Relaxed structures from a DFT study of Al on Zr's site paired with one Zr vacancy in ZrAl (Cmcm)

They can include metastable forms and reference structures, such as a clean host or a free molecule. Learned potentials proposed many of the starting structures, and made any amorphous part.

A periodic cell (Al49Zr46), relaxed in r2SCAN:
95
Lattice="-10.1082 0 8.5506 -10.1082 0 -8.5506 0 -10.9038 8.5506" pbc="T T T"
Zr -10.071 -1.706 -5.284
Al -10.109 -6.21 -3.213
Zr -11.797 -3.717 -3.194
Zr -8.401 -3.722 -3.219
Al -15.104 -0.775 -3.193
Al -11.858 -0.783 -3.197
Al -8.217 -0.797 -3.209
Al -5.297 -0.75 -3.233
Zr -11.791 -7.198 -1.074
Zr -8.425 -7.197 -1.072
Al -6.725 -4.767 -1.078
Al -13.488 -4.713 -1.066
Al -10.096 -4.647 -1.078
Al -6.719 -2.057 -1.095
Zr -13.504 -1.789 -1.057
Zr -16.83 -1.719 -1.072
Zr -9.987 -1.653 -1.097
Zr -3.502 -1.656 -1.111
Zr -8.405 -3.696 1.039
Al -8.212 -0.782 1.037
Al -5.246 -0.789 1.042
Al -1.673 -0.78 1.05
Zr -10.106 -9.15 1.051
Al -13.492 -6.256 1.063
Al -10.105 -6.222 1.066
Al -6.742 -6.239 1.082
Zr -15.167 -3.692 1.064
Zr -11.778 -3.722 1.065
Zr -5.065 -3.71 1.058
Al -18.534 -0.761 1.069
Al -11.817 -0.796 1.065
Al -15.121 -0.731 1.091
Zr -16.841 -1.801 3.072
Zr -10.045 -1.758 3.147
Zr -3.399 -1.749 3.149
Al -11.811 -10.118 3.207
Al -8.471 -10.121 3.215
Zr -15.157 -7.202 3.213
Zr -11.804 -7.186 3.209
Zr -8.397 -7.222 3.218
Zr -5.055 -7.164 3.206
Al -16.829 -4.69 3.206
Al -13.48 -4.658 3.195
Al -10.091 -4.689 3.206
Al -6.747 -4.657 3.194
Al -3.362 -4.684 3.207
Zr -13.516 -1.687 3.262
Zr -6.741 -1.72 3.313
Al -6.774 -8.928 5.216
Zr -3.471 -9.267 5.296
Zr -16.827 -9.198 5.322
Al -10.096 -6.251 5.34
Al -3.387 -6.267 5.347
Al -16.825 -6.248 5.342
Al -13.495 -6.201 5.346
Al -6.75 -6.152 5.34
Zr -15.181 -3.687 5.333
Zr -11.796 -3.716 5.34
Zr -5.047 -3.719 5.344
Al -11.734 -0.788 5.34
Zr -10.042 -9.241 5.423
Zr -13.493 -9.125 5.353
Zr -8.431 -3.693 5.354
Al -8.463 -0.76 5.365
Al -18.484 -10.117 7.501
Al -15.145 -10.132 7.498
Al -11.87 -10.144 7.492
Al -8.174 -10.096 7.458
Al -5.256 -10.101 7.453
Al -1.69 -10.135 7.455
Zr -15.153 -7.218 7.5
Zr -11.79 -7.2 7.466
Zr -8.399 -7.197 7.47
Zr -5.092 -7.215 7.451
Al -10.106 -4.696 7.486
Al -6.74 -4.663 7.487
Al -13.495 -4.648 7.473
Zr -10.084 -1.759 7.494
Zr -10.03 -9.233 9.517
Zr -3.439 -9.23 9.555
Al -10.123 -6.26 9.627
Al -13.461 -6.221 9.61
Al -6.724 -6.21 9.611
Zr -11.806 -3.7 9.603
Zr -8.421 -3.716 9.63
Zr -16.806 -9.185 9.652
Zr -13.496 -9.168 9.679
Zr -6.731 -9.086 9.779
Al -10.135 -4.673 11.748
Al -5.008 -10.152 11.772
Al -11.697 -10.134 11.751
Al -8.473 -10.133 11.777
Zr -11.835 -7.231 11.77
Zr -8.405 -7.184 11.766
Zr -10.096 -9.126 13.945

A periodic cell (Al49Zr46), relaxed in r2SCAN:
95
Lattice="-10.1082 0 8.5506 -10.1082 0 -8.5506 0 -10.9038 8.5506" pbc="T T T"
Zr -10.073 -1.707 -5.296
Al -10.106 -6.183 -3.205
Zr -11.792 -3.711 -3.193
Zr -8.399 -3.7 -3.193
Al -15.054 -0.781 -3.184
Al -11.861 -0.79 -3.209
Al -8.2 -0.775 -3.197
Al -5.252 -0.789 -3.193
Zr -10.005 -1.7 -1.16
Zr -11.786 -7.18 -1.063
Zr -8.435 -7.195 -1.068
Al -6.721 -4.762 -1.082
Al -13.52 -4.698 -1.085
Al -10.088 -4.649 -1.066
Al -6.739 -2.065 -1.065
Zr -16.881 -1.704 -1.135
Zr -3.444 -1.695 -1.099
Zr -13.437 -1.762 -0.988
Zr -11.808 -3.743 1.03
Zr -8.407 -3.687 1.034
Al -15.184 -0.769 1.044
Al -5.233 -0.798 1.039
Zr -10.115 -9.154 1.06
Al -13.485 -6.248 1.068
Al -10.1 -6.207 1.075
Al -6.757 -6.223 1.073
Zr -15.14 -3.704 1.088
Zr -5.079 -3.717 1.072
Al -18.541 -0.761 1.057
Al -11.566 -0.836 1.136
Al -8.393 -0.802 1.086
Al -1.672 -0.777 1.07
Zr -16.85 -1.759 3.106
Zr -3.4 -1.751 3.134
Al -11.803 -10.128 3.207
Al -8.42 -10.131 3.188
Zr -15.157 -7.196 3.214
Zr -11.792 -7.203 3.202
Zr -8.421 -7.199 3.206
Zr -5.072 -7.181 3.192
Al -16.854 -4.68 3.216
Al -13.44 -4.662 3.207
Al -10.107 -4.663 3.214
Al -3.353 -4.69 3.211
Al -6.788 -4.648 3.198
Zr -13.519 -1.71 3.236
Zr -6.729 -1.716 3.33
Zr -6.731 -9.05 5.244
Zr -3.384 -9.27 5.35
Zr -16.881 -9.243 5.309
Al -16.845 -6.264 5.335
Al -3.377 -6.268 5.337
Al -13.47 -6.212 5.347
Al -10.11 -6.246 5.338
Al -6.738 -6.179 5.34
Zr -15.16 -3.71 5.342
Zr -5.065 -3.7 5.322
Al -11.619 -0.811 5.303
Al -8.674 -0.806 5.291
Zr -10.061 -9.244 5.383
Zr -13.463 -9.128 5.355
Zr -11.81 -3.719 5.384
Zr -8.419 -3.723 5.385
Al -11.806 -10.167 7.49
Al -1.665 -10.154 7.478
Al -18.554 -10.14 7.468
Al -15.148 -10.125 7.478
Al -8.238 -10.127 7.479
Al -5.208 -10.12 7.479
Zr -15.156 -7.207 7.487
Zr -11.786 -7.201 7.479
Zr -8.404 -7.165 7.476
Zr -5.078 -7.201 7.479
Al -13.508 -4.667 7.495
Al -10.117 -4.691 7.483
Al -6.698 -4.653 7.495
Zr -10.104 -1.775 7.545
Zr -10.054 -9.138 9.507
Zr -16.853 -9.16 9.611
Zr -13.437 -9.202 9.634
Zr -3.412 -9.216 9.581
Al -13.471 -6.242 9.625
Al -10.107 -6.218 9.618
Al -6.731 -6.207 9.629
Zr -11.807 -3.711 9.614
Zr -8.42 -3.71 9.61
Zr -6.769 -9.105 9.753
Al -15.176 -10.136 11.732
Al -11.692 -10.131 11.754
Al -8.555 -10.14 11.767
Al -5.018 -10.146 11.773
Zr -11.77 -7.193 11.76
Zr -8.438 -7.185 11.762
Al -10.109 -4.647 11.754
Zr -10.122 -9.067 13.958

A periodic cell (Al49Zr46), relaxed in r2SCAN:
95
Lattice="-10.1082 0 8.5506 -10.1082 0 -8.5506 0 -10.9038 8.5506" pbc="T T T"
Zr -10.057 -1.711 -5.309
Al -10.095 -6.174 -3.2
Zr -11.784 -3.709 -3.2
Zr -8.401 -3.679 -3.156
Al -15.195 -0.797 -3.241
Al -11.76 -0.797 -3.175
Al -8.223 -0.781 -3.163
Al -5.272 -0.794 -3.177
Zr -3.388 -1.706 -1.156
Zr -11.789 -7.196 -1.072
Zr -8.43 -7.178 -1.053
Al -6.708 -4.755 -1.075
Al -13.485 -4.69 -1.074
Al -10.104 -4.645 -1.054
Zr -13.484 -1.76 -1.092
Zr -16.898 -1.711 -1.107
Zr -9.996 -1.693 -1.018
Al -6.719 -2.002 -0.913
Zr -10.12 -9.164 1.057
Al -13.473 -6.232 1.068
Al -10.126 -6.231 1.063
Al -6.72 -6.231 1.072
Zr -8.423 -3.767 1.068
Zr -15.176 -3.72 1.066
Zr -11.772 -3.695 1.069
Zr -5.074 -3.695 1.066
Al -15.143 -0.788 1.053
Al -11.84 -0.793 1.082
Al -5.007 -0.793 1.052
Al -1.703 -0.788 1.082
Al -18.531 -0.743 1.068
Al -10.127 -2.003 3.05
Zr -16.864 -1.756 3.114
Al -11.768 -10.137 3.225
Al -8.421 -10.123 3.199
Zr -15.177 -7.201 3.196
Zr -11.802 -7.22 3.21
Zr -8.416 -7.178 3.188
Zr -5.058 -7.196 3.207
Al -10.138 -4.754 3.21
Al -16.866 -4.676 3.225
Al -13.473 -4.668 3.199
Al -3.361 -4.69 3.209
Al -6.742 -4.645 3.189
Zr -3.362 -1.76 3.227
Zr -6.851 -1.693 3.152
Zr -13.457 -1.706 3.291
Zr -3.369 -9.277 5.343
Zr -16.916 -9.235 5.286
Zr -13.477 -9.176 5.343
Zr -6.747 -9.057 5.267
Al -16.852 -6.257 5.339
Al -10.103 -6.257 5.347
Al -3.369 -6.269 5.343
Al -13.477 -6.227 5.343
Al -6.751 -6.174 5.335
Zr -11.793 -3.702 5.33
Zr -8.445 -3.679 5.291
Zr -5.062 -3.709 5.335
Al -11.574 -0.794 5.312
Al -8.623 -0.782 5.298
Zr -10.038 -9.235 5.4
Zr -15.161 -3.701 5.356
Al -8.241 -10.191 7.53
Al -1.655 -10.152 7.485
Al -18.532 -10.123 7.486
Al -15.186 -10.138 7.461
Al -11.806 -10.15 7.487
Al -5.173 -10.111 7.483
Zr -15.152 -7.22 7.476
Zr -11.777 -7.201 7.49
Zr -8.41 -7.205 7.479
Zr -5.078 -7.172 7.485
Al -13.482 -4.668 7.487
Al -10.088 -4.676 7.46
Al -6.763 -4.649 7.473
Zr -10.09 -1.756 7.571
Zr -10.08 -9.123 9.511
Zr -16.834 -9.164 9.628
Zr -13.463 -9.187 9.64
Zr -3.384 -9.187 9.596
Al -13.482 -6.232 9.618
Al -10.084 -6.209 9.613
Al -6.762 -6.209 9.624
Zr -11.778 -3.72 9.62
Zr -8.423 -3.689 9.618
Zr -6.766 -9.123 9.725
Al -8.605 -10.191 11.706
Al -5.04 -10.15 11.75
Al -15.191 -10.152 11.752
Al -11.674 -10.111 11.754
Zr -11.767 -7.172 11.751
Zr -8.436 -7.205 11.757
Al -10.082 -4.649 11.764
Zr -10.098 -9.057 13.969

A periodic cell (Al49Zr46), relaxed in r2SCAN:
95
Lattice="-10.1082 0 8.5506 -10.1082 0 -8.5506 0 -10.9038 8.5506" pbc="T T T"
Zr -9.989 -1.644 -5.166
Al -10.13 -6.209 -3.222
Zr -11.794 -3.682 -3.198
Zr -8.385 -3.728 -3.207
Al -15.161 -0.779 -3.225
Al -5.196 -0.818 -3.206
Al -11.923 -0.739 -3.226
Al -8.122 -0.676 -2.968
Al -6.505 -2.169 -1.184
Zr -10.182 -1.711 -1.152
Zr -11.781 -7.208 -1.065
Zr -8.438 -7.211 -1.097
Al -6.724 -4.81 -1.089
Al -13.48 -4.71 -1.079
Al -10.1 -4.681 -1.085
Zr -13.494 -1.796 -1.064
Zr -16.875 -1.681 -1.065
Zr -3.401 -1.623 -1.098
Zr -8.077 -0.47 0.522
Zr -11.789 -3.696 1.042
Zr -8.391 -3.653 1.001
Zr -5.108 -3.689 1.046
Al -5.153 -0.815 1.031
Al -13.45 -6.256 1.058
Al -6.739 -6.268 1.074
Al -10.083 -6.208 1.066
Zr -15.156 -3.732 1.059
Al -18.575 -0.759 1.089
Al -15.152 -0.779 1.068
Al -1.565 -0.783 1.089
Al -11.834 -0.742 1.053
Zr -10.029 -9.139 1.171
Zr -9.97 -1.637 3.027
Zr -16.861 -1.821 3.113
Zr -3.431 -1.685 3.124
Al -11.799 -10.109 3.201
Zr -15.155 -7.195 3.163
Zr -11.772 -7.197 3.205
Zr -8.407 -7.223 3.226
Zr -5.073 -7.196 3.25
Al -16.839 -4.704 3.216
Al -13.438 -4.667 3.194
Al -6.762 -4.7 3.182
Al -3.363 -4.657 3.199
Al -10.099 -4.649 3.191
Al -8.199 -10.13 3.292
Zr -6.781 -1.792 3.252
Zr -13.527 -1.702 3.253
Zr -13.552 -9.131 5.26
Al -6.694 -8.823 5.316
Al -16.817 -6.273 5.318
Al -10.068 -6.265 5.347
Al -3.341 -6.262 5.337
Al -13.461 -6.219 5.337
Zr -15.153 -3.74 5.333
Zr -8.433 -3.668 5.32
Zr -5.071 -3.727 5.341
Al -11.679 -0.785 5.319
Al -8.457 -0.751 5.325
Zr -10.021 -9.256 5.383
Al -6.793 -6.145 5.362
Zr -11.777 -3.724 5.366
Zr -3.507 -9.272 5.459
Zr -16.854 -9.2 5.459
Al -15.071 -10.161 7.475
Al -18.645 -10.141 7.479
Al -11.899 -10.09 7.477
Al -5.489 -10.1 7.49
Al -1.54 -10.12 7.477
Zr -8.396 -7.346 7.499
Zr -15.144 -7.224 7.47
Zr -11.768 -7.184 7.496
Zr -5.088 -7.181 7.467
Al -13.484 -4.652 7.485
Al -10.046 -4.726 7.476
Al -6.787 -4.644 7.479
Zr -10.077 -1.813 7.48
Zr -16.855 -9.211 9.507
Zr -3.465 -9.246 9.528
Al -13.507 -6.211 9.621
Al -10.058 -6.229 9.621
Al -6.781 -6.142 9.596
Zr -11.772 -3.727 9.595
Zr -8.433 -3.676 9.644
Zr -10.123 -9.153 9.655
Zr -13.543 -9.146 9.685
Al -6.659 -8.776 9.663
Al -8.222 -10.116 11.673
Al -5.248 -10.107 11.692
Zr -11.789 -7.195 11.729
Al -15.333 -10.116 11.795
Al -11.857 -10.119 11.784
Zr -8.414 -7.176 11.765
Al -10.118 -4.638 11.764
Zr -10.038 -9.13 13.784

A periodic cell (Al49Zr46), relaxed in r2SCAN:
95
Lattice="-10.1082 0 8.5506 -10.1082 0 -8.5506 0 -10.9038 8.5506" pbc="T T T"
Zr -10.083 -1.695 -5.296
Al -10.152 -6.215 -3.211
Zr -8.42 -3.791 -3.237
Zr -11.767 -3.664 -3.207
Al -15.127 -0.769 -3.174
Al -5.098 -0.837 -3.213
Al -11.812 -0.74 -3.181
Al -6.646 -2.131 -1.269
Zr -11.804 -7.211 -1.053
Zr -8.445 -7.208 -1.087
Al -6.729 -4.805 -1.094
Al -13.464 -4.702 -1.075
Al -10.111 -4.66 -1.08
Zr -16.867 -1.686 -1.053
Zr -3.394 -1.662 -1.121
Zr -9.987 -1.639 -1.083
Zr -13.454 -1.791 -1.043
Zr -7.804 -0.716 0.931
Zr -8.39 -3.726 1.021
Zr -5.139 -3.705 1.045
Al -6.737 -6.271 1.076
Al -13.47 -6.244 1.065
Al -10.105 -6.22 1.069
Zr -15.154 -3.722 1.065
Zr -11.794 -3.695 1.057
Al -4.91 -0.875 1.104
Al -18.546 -0.764 1.099
Al -15.168 -0.783 1.076
Al -11.774 -0.753 1.052
Al -1.669 -0.758 1.087
Zr -10.04 -9.165 1.196
Zr -16.862 -1.844 3.126
Zr -9.968 -1.677 3.092
Al -11.828 -10.119 3.207
Zr -15.179 -7.206 3.163
Zr -11.802 -7.202 3.201
Zr -8.42 -7.222 3.225
Zr -5.061 -7.206 3.246
Al -16.857 -4.719 3.204
Al -13.463 -4.665 3.201
Al -10.117 -4.658 3.197
Al -6.762 -4.717 3.197
Al -3.377 -4.673 3.205
Zr -13.499 -1.691 3.219
Al -8.2 -10.185 3.329
Zr -3.364 -1.732 3.257
Zr -6.735 -1.823 3.376
Zr -10.058 -9.172 5.309
Zr -13.573 -9.146 5.253
Al -6.688 -8.782 5.325
Al -16.827 -6.286 5.323
Al -3.337 -6.261 5.34
Al -13.494 -6.219 5.333
Al -10.13 -6.227 5.328
Zr -15.211 -3.724 5.326
Al -11.694 -0.769 5.326
Zr -3.502 -9.266 5.427
Al -6.758 -6.133 5.359
Zr -11.793 -3.705 5.361
Zr -8.457 -3.696 5.359
Zr -5.059 -3.719 5.357
Al -8.483 -0.762 5.382
Zr -16.853 -9.212 5.513
Al -8.206 -10.149 7.201
Zr -8.421 -7.198 7.433
Al -15.044 -10.159 7.503
Al -5.418 -10.168 7.529
Al -18.661 -10.146 7.511
Al -11.887 -10.085 7.471
Al -1.578 -10.11 7.493
Zr -15.146 -7.235 7.482
Zr -11.795 -7.182 7.481
Zr -5.075 -7.174 7.471
Al -13.514 -4.663 7.477
Al -10.108 -4.708 7.489
Al -6.768 -4.631 7.486
Zr -10.121 -1.797 7.526
Zr -16.857 -9.205 9.503
Zr -9.96 -9.242 9.537
Zr -3.511 -9.213 9.551
Al -6.749 -8.778 9.585
Al -10.097 -6.264 9.613
Al -13.506 -6.217 9.62
Al -6.782 -6.149 9.59
Zr -11.807 -3.709 9.605
Zr -8.453 -3.692 9.636
Zr -13.538 -9.169 9.725
Al -5.332 -10.125 11.683
Zr -11.798 -7.21 11.731
Al -10.145 -4.672 11.743
Al -15.386 -10.124 11.814
Al -11.768 -10.117 11.757
Al -8.249 -10.095 11.775
Zr -8.431 -7.172 11.77
Zr -10.051 -9.124 13.835

A periodic cell (Al49Zr46), relaxed in r2SCAN:
95
Lattice="-10.1082 0 8.5506 -10.1082 0 -8.5506 0 -10.9038 8.5506" pbc="T T T"
Zr -10.027 -1.692 -5.255
Al -10.145 -6.215 -3.217
Zr -8.407 -3.768 -3.246
Zr -11.798 -3.692 -3.218
Al -15.121 -0.769 -3.199
Al -11.895 -0.767 -3.231
Al -8.173 -0.818 -3.222
Al -5.243 -0.698 -3.125
Al -6.718 -2.108 -1.159
Zr -10.015 -1.621 -1.154
Zr -11.827 -7.22 -1.069
Zr -8.43 -7.19 -1.079
Al -6.709 -4.786 -1.096
Al -13.474 -4.713 -1.074
Al -10.124 -4.666 -1.095
Zr -13.453 -1.8 -1.053
Zr -3.409 -1.673 -1.095
Zr -16.842 -1.694 -1.049
Al -5.205 -0.646 0.899
Zr -8.408 -3.813 1.047
Zr -5.153 -3.616 1.039
Al -6.701 -6.271 1.071
Al -13.479 -6.241 1.069
Al -10.128 -6.226 1.064
Zr -15.146 -3.718 1.058
Zr -11.757 -3.682 1.054
Zr -8.131 -0.854 1.058
Al -18.571 -0.774 1.069
Al -15.11 -0.774 1.057
Al -11.76 -0.764 1.069
Al -1.6 -0.773 1.075
Zr -10.057 -9.142 1.152
Zr -16.817 -1.839 3.056
Zr -3.468 -1.655 3.091
Al -11.771 -10.134 3.212
Al -8.206 -10.117 3.226
Zr -15.167 -7.214 3.175
Zr -11.803 -7.225 3.197
Zr -8.405 -7.202 3.231
Zr -5.062 -7.229 3.237
Al -16.826 -4.72 3.2
Al -10.141 -4.694 3.225
Al -6.724 -4.722 3.2
Al -13.454 -4.646 3.2
Al -3.397 -4.644 3.185
Zr -10.071 -1.724 3.226
Zr -6.745 -1.812 3.345
Zr -13.527 -1.658 3.28
Zr -13.552 -9.138 5.236
Al -6.732 -8.837 5.321
Al -16.814 -6.267 5.321
Al -10.136 -6.271 5.347
Al -13.484 -6.205 5.33
Al -3.374 -6.244 5.331
Zr -15.192 -3.679 5.332
Zr -5.05 -3.693 5.347
Zr -9.983 -9.26 5.367
Zr -3.449 -9.225 5.363
Al -6.709 -6.15 5.356
Zr -11.806 -3.696 5.381
Zr -8.433 -3.731 5.37
Al -11.735 -0.751 5.365
Al -8.452 -0.766 5.387
Zr -16.84 -9.197 5.501
Al -8.104 -10.056 7.4
Zr -8.374 -7.197 7.447
Al -15.025 -10.159 7.485
Al -18.642 -10.144 7.501
Al -11.893 -10.103 7.457
Al -1.62 -10.106 7.498
Zr -15.132 -7.239 7.463
Zr -11.817 -7.185 7.493
Zr -5.057 -7.245 7.471
Al -13.537 -4.654 7.484
Al -10.101 -4.724 7.483
Al -6.717 -4.661 7.484
Zr -10.1 -1.808 7.489
Zr -16.827 -9.21 9.489
Zr -9.986 -9.239 9.545
Zr -3.416 -9.205 9.638
Al -6.757 -8.894 9.613
Al -10.099 -6.262 9.612
Al -13.527 -6.202 9.621
Al -6.734 -6.19 9.596
Zr -11.805 -3.708 9.585
Zr -8.426 -3.722 9.613
Zr -13.514 -9.159 9.706
Al -5.305 -10.124 11.69
Zr -11.805 -7.198 11.737
Al -10.142 -4.664 11.736
Al -15.346 -10.134 11.79
Al -11.778 -10.115 11.768
Al -8.284 -10.085 11.802
Zr -8.421 -7.17 11.768
Zr -10.07 -9.124 13.858

A periodic cell (Al49Zr46), relaxed in r2SCAN:
95
Lattice="-10.1082 0 8.5506 -10.1082 0 -8.5506 0 -10.9038 8.5506" pbc="T T T"
Zr -10.029 -1.711 -5.302
Al -8.065 -0.736 -3.29
Al -10.1 -6.193 -3.208
Zr -11.794 -3.718 -3.242
Zr -8.399 -3.701 -3.176
Al -15.043 -0.76 -3.229
Al -11.848 -0.789 -3.214
Al -5.212 -0.911 -3.071
Zr -16.828 -1.711 -1.209
Zr -9.939 -1.613 -1.153
Zr -11.794 -7.207 -1.076
Zr -8.428 -7.194 -1.083
Al -6.741 -4.768 -1.085
Al -13.451 -4.714 -1.075
Al -10.132 -4.621 -1.071
Al -6.731 -2.086 -1.058
Zr -13.494 -1.809 -1.07
Zr -3.472 -1.705 -1.05
Zr -10.171 -9.139 0.928
Zr -8.404 -3.686 1.032
Zr -5.062 -3.702 1.033
Al -15.176 -0.823 0.979
Al -11.785 -0.795 1.046
Al -8.211 -0.781 1.039
Al -13.471 -6.239 1.078
Al -10.092 -6.214 1.063
Al -6.736 -6.192 1.074
Zr -15.156 -3.708 1.051
Zr -11.794 -3.713 1.086
Al -5.243 -0.788 1.057
Al -1.682 -0.779 1.06
Al -18.255 -0.778 1.159
Al -8.749 -10.016 3.138
Zr -10.056 -1.767 3.121
Zr -3.39 -1.75 3.134
Zr -5.97 -10.498 3.24
Al -11.746 -10.126 3.199
Zr -5.12 -7.271 3.225
Zr -15.15 -7.196 3.22
Zr -11.783 -7.185 3.205
Zr -8.355 -7.2 3.216
Al -16.859 -4.67 3.223
Al -10.069 -4.698 3.203
Al -3.416 -4.712 3.204
Al -13.503 -4.644 3.204
Al -6.731 -4.641 3.198
Zr -13.516 -1.653 3.254
Zr -6.744 -1.698 3.331
Zr -3.56 -9.319 5.235
Zr -16.843 -9.221 5.319
Zr -13.444 -9.109 5.293
Al -16.854 -6.255 5.327
Al -10.079 -6.251 5.341
Al -3.406 -6.284 5.343
Al -13.462 -6.203 5.341
Zr -11.791 -3.721 5.324
Al -8.537 -0.767 5.341
Al -6.769 -8.775 5.439
Al -6.729 -6.117 5.358
Zr -15.165 -3.757 5.384
Zr -8.438 -3.697 5.362
Zr -5.034 -3.692 5.363
Al -11.706 -0.81 5.354
Zr -10.035 -9.239 5.494
Al -15.069 -10.13 7.435
Al -1.745 -10.15 7.431
Al -18.539 -10.159 7.467
Al -11.917 -10.137 7.507
Al -8.157 -10.098 7.484
Al -5.187 -10.095 7.503
Zr -15.15 -7.197 7.463
Zr -11.771 -7.218 7.469
Zr -8.393 -7.159 7.503
Zr -5.082 -7.175 7.512
Al -13.434 -4.68 7.499
Al -10.145 -4.686 7.482
Al -6.732 -4.641 7.5
Zr -10.031 -1.749 7.581
Zr -16.827 -9.087 9.432
Zr -10.034 -9.225 9.52
Zr -3.403 -9.214 9.605
Al -13.474 -6.27 9.626
Al -10.123 -6.248 9.632
Al -6.734 -6.181 9.638
Zr -8.438 -3.723 9.591
Zr -11.792 -3.709 9.652
Zr -13.635 -9.256 9.809
Zr -6.725 -9.073 9.786
Al -11.697 -10.136 11.754
Al -8.49 -10.136 11.768
Al -5.013 -10.145 11.768
Zr -11.8 -7.202 11.778
Zr -8.428 -7.207 11.76
Al -10.06 -4.658 11.757
Zr -10.107 -9.109 13.932

A periodic cell (Al49Zr46), relaxed in r2SCAN:
95
Lattice="-10.1082 0 8.5506 -10.1082 0 -8.5506 0 -10.9038 8.5506" pbc="T T T"
Zr -10.065 -1.822 -5.337
Al -10.104 -6.247 -3.205
Zr -11.756 -3.722 -3.194
Zr -8.429 -3.717 -3.179
Al -15.15 -0.761 -3.199
Al -11.81 -0.804 -3.213
Al -5.245 -0.786 -3.171
Al -8.204 -0.81 -3.133
Zr -11.794 -7.2 -1.065
Zr -8.424 -7.204 -1.062
Al -6.726 -4.783 -1.069
Al -13.488 -4.675 -1.076
Al -10.097 -4.697 -1.063
Zr -16.851 -1.725 -1.058
Zr -13.475 -1.719 -1.087
Zr -3.46 -1.717 -1.068
Al -6.71 -2.121 -1.045
Zr -10.019 -1.786 -1.014
Zr -10.118 -9.143 0.995
Al -8.224 -0.763 0.998
Al -5.248 -0.779 1.031
Al -6.695 -6.252 1.066
Al -13.515 -6.245 1.052
Al -10.111 -6.225 1.069
Zr -15.159 -3.685 1.068
Zr -11.783 -3.718 1.056
Zr -8.406 -3.722 1.056
Zr -5.051 -3.708 1.06
Al -15.113 -0.755 1.057
Al -11.833 -0.78 1.055
Al -1.634 -0.783 1.072
Al -18.592 -0.748 1.067
Zr -16.868 -1.677 3.108
Zr -10.062 -1.712 3.138
Zr -15.152 -7.195 3.227
Zr -11.808 -7.181 3.169
Zr -8.408 -7.175 3.163
Zr -5.064 -7.193 3.23
Al -13.47 -4.678 3.201
Al -10.11 -4.67 3.207
Al -6.737 -4.672 3.192
Al -3.358 -4.656 3.217
Al -16.845 -4.634 3.224
Zr -3.396 -1.685 3.155
Al -11.608 -10.111 3.269
Al -8.65 -10.11 3.284
Zr -13.521 -1.751 3.264
Zr -6.742 -1.76 3.294
Zr -6.738 -9.081 5.245
Zr -16.86 -9.162 5.333
Zr -13.494 -9.171 5.346
Al -16.858 -6.228 5.331
Al -13.434 -6.232 5.341
Al -10.092 -6.237 5.336
Al -6.781 -6.194 5.333
Al -3.352 -6.231 5.345
Zr -8.423 -3.693 5.34
Zr -5.063 -3.706 5.34
Al -11.76 -0.797 5.345
Zr -3.396 -9.207 5.376
Zr -15.16 -3.714 5.365
Zr -11.799 -3.708 5.351
Al -8.45 -0.769 5.351
Al -11.612 -10.116 7.409
Al -8.648 -10.033 7.355
Al -1.694 -10.155 7.477
Al -18.511 -10.129 7.478
Al -15.219 -10.114 7.488
Al -5.102 -10.088 7.487
Zr -15.134 -7.201 7.457
Zr -11.793 -7.189 7.506
Zr -5.098 -7.177 7.454
Zr -8.379 -7.15 7.515
Al -13.47 -4.673 7.483
Al -10.102 -4.697 7.478
Al -6.737 -4.651 7.481
Zr -10.088 -1.759 7.48
Zr -13.429 -9.153 9.543
Zr -6.786 -9.057 9.636
Al -10.104 -6.256 9.618
Al -13.499 -6.223 9.632
Al -6.702 -6.177 9.64
Zr -11.791 -3.72 9.612
Zr -8.427 -3.71 9.615
Zr -16.894 -9.2 9.702
Zr -10.084 -9.225 9.674
Zr -3.365 -9.232 9.655
Al -15.092 -10.125 11.741
Al -11.839 -10.145 11.762
Al -8.389 -10.147 11.763
Al -5.116 -10.126 11.754
Zr -11.794 -7.205 11.755
Zr -8.411 -7.196 11.752
Al -10.104 -4.707 11.754
Zr -10.115 -9.174 13.892
